Relaxed structures: amorphous Hf91La9 oxynitride with 50% N

A learned potential made each cell by melting and quenching, and DFT then relaxed it at 0 K.

A cell of the glass, with its volume free (Hf37La4N32O32), relaxed in r2SCAN+rVV10:
105
Lattice="11.1346 0 0 0 11.1346 0 0 0 11.1346" pbc="T T T"
N 2.877 10.934 0.013
Hf 6.99 9.014 0.349
Hf 6.101 3.628 0.49
Hf 4.866 11.107 0.562
O 1.108 2.273 0.923
Hf 10.238 2.894 0.964
N 5.1 9.069 1.037
N 8.187 3.679 1.084
O 5.395 5.46 1.149
N 9.336 1.092 1.633
La 1.042 5.934 1.593
N 6.509 0.999 1.688
N 10.801 9.318 1.68
O 2.633 4.249 1.777
O 9.534 6.37 1.789
La 2.212 9.432 1.767
O 3.061 6.931 1.958
O 7.792 8.844 2.183
O 5.32 3.327 2.364
O 3.835 0.013 2.454
N 10.815 3.939 2.687
Hf 9.525 8.173 2.808
Hf 7.954 2.166 2.91
Hf 4.307 5.181 2.868
Hf 1.492 2.947 2.984
Hf 10.37 0.013 3.103
N 1.001 0.889 3.231
Hf 5.111 1.432 3.247
La 5.51 9.141 3.549
Hf 9.337 5.142 3.617
O 5.351 6.802 3.685
O 3.312 2.267 3.788
O 0.274 6.766 3.933
O 7.88 3.93 4.038
O 2.474 4.794 4.232
O 2.068 9.457 4.238
Hf 2.576 0.298 4.44
N 9.2 1.206 4.432
N 10.14 9.389 4.397
O 8.526 6.993 4.507
N 6.567 1.782 4.614
N 4.639 11.03 4.793
N 5.085 4.526 4.927
O 7.35 9.881 4.895
Hf 0.681 8.331 5.143
O 1.003 3.05 5.232
N 10.087 4.727 5.499
Hf 3.482 3.325 5.558
Hf 1.009 5.229 5.632
Hf 5.849 6.425 5.603
Hf 7.589 0.487 5.844
Hf 10.176 2.421 5.787
Hf 8.719 8.693 5.814
Hf 6.624 3.433 5.86
O 4.888 8.308 5.853
N 2.927 1.332 6.24
N 1.825 7.093 6.444
O 7.319 5.253 6.486
N 10.353 7.764 6.712
N 11.083 0.859 6.801
Hf 4.285 10.916 6.771
N 8.283 2.371 6.936
O 2.379 4.268 6.958
Hf 9.25 5.956 6.953
O 2.713 9.711 7.146
Hf 3.586 7.767 7.23
N 7.478 7.71 7.295
O 8.82 10.292 7.269
N 5.061 3 7.376
N 4.826 6.114 7.486
N 6.276 11.108 7.524
Hf 1.521 1.953 7.592
O -0.001 5.573 7.706
O 10.897 3.157 8.046
Hf 0.574 7.467 8.27
Hf 10.377 0.025 8.491
Hf 3.978 4.429 8.46
Hf 6.683 6.206 8.614
Hf 7.356 9.561 8.594
O 3.791 0.519 8.744
Hf 8.793 3.045 8.799
Hf 5.629 1.466 8.886
N 8.472 5.125 8.923
N 0.355 9.491 8.852
O 3.845 8.561 9.093
Hf 0.837 4.522 9.221
O 2.202 6.07 9.244
O 1.201 0.786 9.253
N 2.401 3.213 9.257
Hf 2.405 10.015 9.366
O 5.421 4.823 9.829
O 9.708 1.542 9.925
N 7.162 2.381 9.924
N 10.416 7.114 10.063
N 6.804 7.615 10.071
N 8.856 10.028 10.143
N 6.371 10.739 10.272
Hf 2.464 1.764 10.704
Hf 10.657 8.971 10.741
N 10.737 4.46 10.829
O 1.684 8.528 10.825
O 4.577 2.066 10.869
Hf 9.186 5.729 10.862
La 4.202 7.072 10.97
Hf 8.043 0.805 11.052

A cell of the glass, with its volume free (Hf36La3N31O30), relaxed in r2SCAN+rVV10:
100
Lattice="10.918 0 0 0 10.918 0 0 0 10.918" pbc="T T T"
Hf 5.719 7.851 0.045
N 9.859 0.406 0.076
N 2.84 1.583 0.116
O 5.668 0.933 0.169
Hf 10.874 5.154 0.219
O 7.135 6.458 0.551
Hf 9.285 9.326 0.594
O 2.07 9.94 0.614
Hf 0.967 0.612 0.787
Hf 4.423 2.736 0.768
La 8.438 2.28 0.916
O 8.975 4.647 0.916
O 7.333 9.226 0.9
N 4.657 9.424 0.9
Hf 3.16 5.621 1.266
O 9.932 7.402 1.502
N 2.034 7.433 1.586
O 1.216 4.75 1.899
Hf 6.083 10.694 1.877
O 10.63 10.002 2.203
O 7.926 0.458 2.305
Hf 8.36 6.171 2.252
N 4.7 6.747 2.297
N 3.817 3.893 2.371
Hf 3.676 8.441 2.448
O 1.437 1.448 2.631
O 4.948 1.423 2.563
O 9.572 2.5 2.802
Hf 0.578 8.281 2.902
N 6.942 4.614 3.095
Hf 1.918 3.269 3.199
O 5.335 9.649 3.517
Hf 9.574 0.532 3.635
N 7.543 7.363 3.721
Hf 5.139 3.083 3.85
O 9.483 5.305 3.843
Hf 5.831 6.067 3.893
N 2.298 8.855 3.974
Hf 8.513 3.482 4.294
O 6.884 2.293 4.444
La 3.06 0.141 4.458
N 10.522 7.625 4.591
N 2.29 6.007 4.683
N 8.47 10.027 4.735
O 0.285 10.841 4.784
N 3.427 2.617 4.901
Hf 0.337 5.547 4.923
Hf 6.682 8.928 4.891
N 0.94 3.542 5.036
N 9.415 1.872 5.311
N 4.972 4.757 5.276
Hf 8.652 6.617 5.555
Hf 2.505 7.722 5.789
Hf 10.195 9.389 5.841
Hf 3.018 4.54 5.912
O 6.63 6.841 5.924
O 4.925 0.353 5.954
O 4.246 8.638 5.978
Hf 0.393 1.765 6.135
N 8.232 4.586 6.211
La 7.441 0.958 6.272
N 2.212 0.644 6.763
N 10.658 5.839 6.833
N 6.737 9.587 6.818
Hf 6.295 4.782 6.868
O 1.011 8.553 6.919
Hf 4.072 1.832 7.029
O 9.048 8.042 7.078
O 3.23 6.194 7.238
N 5.942 2.795 7.41
N 10.21 10.745 7.497
Hf 4.813 9.755 7.573
O 2.985 3.532 7.823
Hf 9.659 4.255 7.759
N 0.08 2.708 7.954
Hf 1.379 10.227 8.137
Hf 7.843 9.363 8.454
Hf 10.532 7.176 8.605
N 4.679 0.715 8.662
N 7.8 0.474 8.845
N 6.006 5.491 8.806
Hf 9.83 1.184 9.008
Hf 3.94 5.488 9.04
N 3.145 9.372 8.985
Hf 6.384 1.875 9.225
O 8.402 3.059 9.217
O 6.011 8.854 9.231
N 9.403 5.574 9.339
O 1.04 0.815 9.53
Hf 1.877 2.808 9.525
O 0.484 8.867 9.548
O 9.005 8.32 9.78
N 1.11 6.268 9.856
Hf 7.529 4.997 10.11
Hf 2.126 8.049 10.448
Hf 3.844 10.765 10.419
N 3.349 4.139 10.514
N 3.936 6.872 10.485
O 0.301 3.23 10.705
O 6.331 3.356 10.827

A cell of the glass, with its volume free (Hf35La4N30O31), relaxed in r2SCAN+rVV10:
100
Lattice="11.0007 0 0 0 11.0007 0 0 0 11.0007" pbc="T T T"
N 6.175 6.164 0.37
O 6.365 8.847 0.379
O 8.88 5.899 0.616
Hf 3.712 0.231 0.797
N 2.322 1.804 0.843
O 3.629 6.862 1.166
O 9.1 8.222 1.204
O 10.212 10.519 1.245
Hf 6.505 2.04 1.311
Hf 0.346 1.223 1.405
N 0.807 7.733 1.569
Hf 7.3 4.855 1.745
O 10.91 4.937 1.811
Hf 5.398 7.68 1.784
Hf 3.721 3.121 1.877
O 4.204 9.517 2.03
Hf 1.886 5.856 2.057
N 7.426 0.401 2.205
N 5.609 3.826 2.231
O 8.28 3.096 2.399
Hf 10.045 6.815 2.42
O 1.683 10.798 2.406
Hf 8.717 9.728 2.523
N 4.612 1.363 2.625
Hf 2.178 8.849 2.573
N 10.704 2.063 3.141
O 6.739 8.895 3.055
O 6.221 6.298 3.151
N 2.99 4.426 3.272
O 8.671 5.428 3.322
Hf 5.689 10.631 3.269
O 3.119 7.334 3.527
Hf 8.584 1.532 3.655
Hf 10.181 3.998 3.789
N 0.51 5.887 3.936
N 9.334 8.026 3.955
N 9.488 10.732 4.173
Hf 5.086 4.911 4.268
O 1.335 8.864 4.484
La 0.793 0.212 4.704
O 4.145 10.746 4.689
O 6.802 0.509 4.791
Hf 7.778 6.721 4.831
Hf 4.18 1.755 4.982
O 5.566 3.141 5.118
Hf 1.908 4.795 5.147
N 8.576 2.887 5.269
Hf 10.772 7.407 5.442
N 2.465 2.523 5.586
O 3.736 5.702 5.623
Hf 2.852 7.839 5.557
O 4.801 8.272 5.602
O 6.42 5.542 5.676
N 0.12 3.808 5.77
Hf 8.492 9.76 5.77
O 7.3 8.211 6.065
N 9.314 6.138 6.249
Hf 7.157 1.825 6.385
N 1.442 6.607 6.507
Hf 4.722 9.997 6.601
N 10.065 8.988 6.822
O 5.086 1.143 6.878
Hf 9.403 3.987 6.913
N 2.851 9.494 7.012
O 0.782 0.438 7.076
N 8.054 0.149 7.212
Hf 1.112 2.495 7.205
La 5.48 6.884 7.495
N 10.148 2.214 7.953
O 7.292 3.162 7.964
Hf 9.35 7.369 8.173
O 5.63 9.261 8.168
Hf 9.984 10.954 8.212
O 1.634 4.155 8.377
Hf 1.663 6.216 8.524
Hf 2.164 10.614 8.626
O 2.499 1.719 8.771
O 5.319 4.803 8.925
N 7.498 6.767 8.86
La 4.912 2.509 8.965
N 9.389 4.642 9.041
N 3.472 6.794 8.989
Hf 7.276 4.785 9.449
N 10.969 7.013 9.563
N 8.938 8.936 9.596
N 0.448 10.306 9.584
La 6.863 10.445 9.618
O 8.841 0.67 9.847
Hf 9.261 2.582 9.786
O 3.243 10.174 10.226
Hf 1.856 3.13 10.305
Hf 4.101 5.707 10.525
Hf 10.612 5.196 10.72
O 3.899 3.646 10.801
Hf 7.729 7.526 10.755
Hf 10.66 8.899 10.766
N 5.349 1.084 10.855
N 10.899 2.863 10.949
N 7.403 3.366 10.922
N 1.815 5.144 10.984

A cell of the glass, with its volume free (Hf36La3N31O30), relaxed in r2SCAN+rVV10:
100
Lattice="10.9648 0 0 0 10.9648 0 0 0 10.9648" pbc="T T T"
O 2.436 1.799 0.116
N 8.005 2.021 0.054
O 2.454 4.626 0.194
Hf 5.823 8.935 0.228
O 9.774 7.018 0.263
Hf 3.422 10.96 0.401
O 10.688 2.059 0.931
Hf 3.91 3.068 0.929
Hf 9.122 3.524 0.947
N 4.017 7.622 0.936
O 10.85 4.874 1.118
Hf 2.319 6.524 1.148
Hf 6.578 0.978 1.184
N 10.14 10.047 1.377
La 6.108 5.8 1.582
N 5.059 10.306 1.609
O 0.838 7.81 1.715
O 7.215 8.097 1.665
N 5.925 2.915 1.776
O 8.293 5.067 2.234
Hf 9.779 6.392 2.225
O 2.504 10.354 2.187
N 7.836 0.373 2.59
Hf 9.794 1.011 2.59
N 3.284 2.357 2.784
Hf 3.945 8.928 2.806
Hf 8.285 9.432 2.844
Hf 0.536 9.649 2.915
O 4.659 4.848 3.049
N 9.543 2.948 3.08
La 1.001 3.473 3.166
O 2.25 5.89 3.173
O 0.815 0.842 3.314
O 9.981 8.058 3.396
Hf 5.227 3.009 3.742
O 4.946 7.328 3.712
O 10.67 5.436 3.787
Hf 2.85 0.621 3.9
N 1.994 8.714 4.088
O 9.869 10.37 4.087
Hf 8.602 4.204 4.453
Hf 0.885 7.014 4.476
N 4.264 10.023 4.46
N 8.061 6.26 4.652
N 7.285 9.531 4.711
Hf 3.855 5.793 4.752
O 4.629 1.446 5.03
N 6.821 3.446 5.045
Hf 6.575 7.553 5.001
O 4.116 3.884 5.453
O 1.579 3.078 5.63
Hf 5.78 10.656 5.786
N 2.2 0.201 5.897
N 2.298 6.73 5.929
Hf 2.991 9.105 5.884
Hf 9.229 9.362 5.86
N 5.369 6.167 6.115
N 10.6 7.664 6.117
N 9.601 4.199 6.411
Hf 3.269 2.198 6.572
Hf 8.967 6.396 6.58
O 5.03 8.877 6.611
Hf 5.952 4.197 6.761
N 7.771 8.044 6.913
N 10.014 10.756 7.013
Hf 0.476 3.567 7.257
O 4.377 0.721 7.41
Hf 0.958 10.86 7.54
O 6.875 10.857 7.544
Hf 1.04 7.035 7.572
Hf 5.903 7.257 7.832
N 1.885 8.974 7.821
N 7.278 5.571 7.869
O 4.197 3.616 7.953
O 1.609 1.903 8.069
N 6.975 2.811 8.317
N 1.519 5.001 8.258
Hf 8.613 4.043 8.411
N 10.003 6.166 8.508
N 4.027 6.818 8.702
Hf 5.495 0.425 8.98
La 8.737 0.163 9.068
Hf 3.405 5.023 9.193
N 10.482 3.348 9.286
O 0.118 0.131 9.544
Hf 2.977 8.4 9.524
O 9.374 8.854 9.58
Hf 8.481 6.968 9.665
O 6.548 7.558 9.833
N 4.421 9.857 9.828
Hf 0.194 5.347 10.017
N 1.439 7.052 10.148
Hf 0.688 1.884 10.166
Hf 6.498 3.256 10.244
N 8.069 4.801 10.464
O 6.904 10.505 10.468
N 4.935 1.637 10.603
O 4.942 4.579 10.708
O 1.894 9.733 10.746
Hf 10.941 8.88 10.886

A cell of the glass, with its volume free (Hf35La4N30O31), relaxed in r2SCAN+rVV10:
100
Lattice="10.8905 0 0 0 10.8905 0 0 0 10.8905" pbc="T T T"
O 4.345 1.246 0.082
N 5.924 3.824 0.199
Hf 10.824 7.914 0.189
N 7.184 0.787 0.448
Hf 1.913 5.458 0.406
N 1.824 9.338 0.466
O 8.98 3.603 0.693
O 1.76 1.208 0.924
O 0.637 3.788 0.904
Hf 5.071 7.93 0.896
N 3.332 3.947 1.028
O 6.434 6.333 1.023
Hf 7.244 2.683 1.238
N 3.588 6.599 1.31
Hf 3.284 10.757 1.324
N 0.75 6.795 1.639
Hf 5.053 4.884 1.782
O 6.738 8.694 1.904
O 9.595 8.678 1.858
Hf 8.147 7.174 2.049
Hf 7.288 10.569 2.244
Hf 2.091 2.784 2.252
Hf 2.31 7.883 2.374
Hf 10.152 3.907 2.516
N 4.042 9.119 2.507
N 6.006 3.306 2.819
O 8.545 2.666 3.03
N 8.873 5.429 3.004
N 3.211 1.049 3.152
O 1.126 4.564 3.212
O 1.138 9.581 3.209
N 5.905 0.331 3.526
N 0.484 2.032 3.475
N 8.653 10.873 3.719
Hf 9.96 9.291 3.753
O 3.303 3.685 3.933
N 5.916 5.904 3.872
Hf 4.818 2.08 4.06
Hf 7.357 4.138 4.208
O 2.945 6.867 4.222
N 8.457 7.8 4.183
Hf 1.599 0.382 4.311
Hf 4.521 9.886 4.383
Hf 9.652 1.68 4.609
Hf 9.752 6.137 4.848
N 10.095 3.865 4.961
Hf 4.243 5.315 4.981
Hf 1.298 3.924 5.113
O 10.694 10.819 5.155
Hf 6.851 7.087 5.309
O 10.835 8.148 5.295
O 7.656 2.584 5.547
O 5.431 3.703 5.478
Hf 1.914 7.779 5.648
N 2.636 9.832 5.569
N 5.818 8.915 5.688
La 7.186 0.062 5.874
N 4.761 1.014 5.871
N 8.124 5.452 5.9
O 0.727 5.891 5.872
O 1.653 2.001 6.142
O 2.884 4.574 6.471
O 4.972 6.474 6.547
O 9.517 1.617 6.78
Hf 9.043 3.649 6.854
Hf 3.291 0.195 7.212
La 10.845 9.813 7.243
Hf 5.286 2.617 7.255
N 2.332 7.422 7.575
O 8.535 9.958 7.574
O 0.07 4.203 7.746
O 7.357 7.31 7.86
Hf 5.583 8.275 7.861
Hf 1.672 2.829 8.109
O 10.198 7.597 8.147
Hf 3.796 5.693 8.155
Hf 0.702 6.19 8.21
O 6.456 1.256 8.271
N 3.591 2.002 8.345
N 4.493 9.941 8.275
N 5.193 4.242 8.531
N 1.82 10.362 8.624
N 8.526 3.578 8.848
La 8.71 1.045 9.107
Hf 8.537 8.5 9.087
N 2.374 4.533 9.294
N 0.286 1.959 9.396
N 4.61 7.208 9.392
Hf 2.898 8.713 9.446
O 6.733 9.315 9.529
La 7.039 5.335 9.61
Hf 5.577 0.102 9.791
O 1.604 7.173 9.94
N 10.041 9.867 9.93
Hf 10.266 3.764 10.003
O 10.706 5.7 10.061
Hf 4.139 3.188 10.165
Hf 0.84 0.093 10.315
O 8.728 7.317 10.786
O 4.405 9.606 10.834

A cell of the glass, with its volume free (Hf36La3N31O30), relaxed in r2SCAN+rVV10:
100
Lattice="10.8724 0 0 0 10.8724 0 0 0 10.8724" pbc="T T T"
Hf 4.025 0.774 0.015
O 10.779 2.082 0.047
N 2.52 2.152 0.103
Hf 0.897 9.118 0.212
Hf 9.345 0.506 0.281
N 7.742 4.72 0.443
Hf 4.062 3.89 0.527
N 4.439 9.575 0.584
N 5.296 5.446 0.854
Hf 6.789 2.072 1.026
Hf 9.494 3.602 1.024
Hf 1.217 5.652 1.027
N 6.584 7.736 0.985
Hf 6.501 9.81 1.199
Hf 8.799 7.521 1.368
Hf 4.509 7.337 1.507
N 8.649 9.543 1.499
O 0.14 0.059 1.695
Hf 1.256 1.879 1.68
N 5.417 0.772 1.897
O 2.22 8.863 1.852
N 8.67 1.656 2.074
N 0.625 3.866 2.083
N 10.801 6.854 2.14
Hf 6.889 5.169 2.332
O 2.741 6.301 2.359
O 3.693 3.77 2.522
Hf 3.742 10.163 2.719
N 2.743 1.092 2.826
O 6.403 3.185 2.788
N 8.893 4.403 2.876
O 5.306 8.873 2.985
O 7.907 6.863 3.1
Hf 9.284 10.452 3.257
O 5.321 6.266 3.392
Hf 1.331 7.892 3.43
Hf 4.56 2.112 3.455
Hf 10.676 4.93 3.753
Hf 8.427 2.705 3.957
N 10.655 9.164 4.108
Hf 3.661 5.275 4.238
O 2.567 9.449 4.233
Hf 6.579 7.85 4.348
O 4.635 0.353 4.519
O 9.783 1.171 4.494
N 7.817 9.601 4.55
O 1.743 4.668 4.802
La 1.177 0.301 4.87
O 4.552 3.482 4.933
O 2.614 7.069 4.877
O 10.193 6.514 5.024
O 7.153 1.591 5.067
N 10.132 3.683 5.402
O 7.407 4.29 5.376
Hf 6.278 10.717 5.608
Hf 9.458 8.464 5.679
O 2.144 2.141 5.813
N 5.299 8.763 5.846
O 4.762 5.606 6.051
N 7.548 7.172 6.102
Hf 3.286 8.652 6.058
Hf 8.877 5.464 6.282
Hf 1.146 3.754 6.432
Hf 5.869 3.779 6.535
La 9.12 1.583 6.886
O 5.122 1.762 6.871
N 2.337 10.362 6.902
N 10.063 10.039 6.956
Hf 5.7 7.006 7.225
Hf 3.295 1.316 7.371
O 9.801 7.296 7.477
O 7.177 10.781 7.454
N 7.228 2.676 7.814
N 3.579 7.625 7.82
O 1.196 5.184 7.992
O 2.609 3.039 8.133
N 9.391 4.574 8.06
O 0.412 1.675 8.156
Hf 0.68 10.528 8.297
N 6.315 5.287 8.352
Hf 6.261 1.172 8.834
La 8.348 9.06 8.753
N 4.419 0.24 8.94
O 6.081 8.119 8.955
Hf 10.24 6.212 9.103
Hf 2.532 6.325 9.08
Hf 7.82 4.009 9.157
Hf 4.046 9.049 9.396
Hf 1.262 3.193 9.672
N 2.153 9.909 9.841
N 10.252 10.01 9.904
N 8.676 7.011 10.172
N 1.017 7.158 10.185
Hf 6.517 6.428 10.28
O 8.406 2.384 10.395
N 5.355 2.471 10.432
N 2.542 4.767 10.43
O 3.957 7.186 10.408
N 7.215 0.129 10.49
O 10.705 4.65 10.513
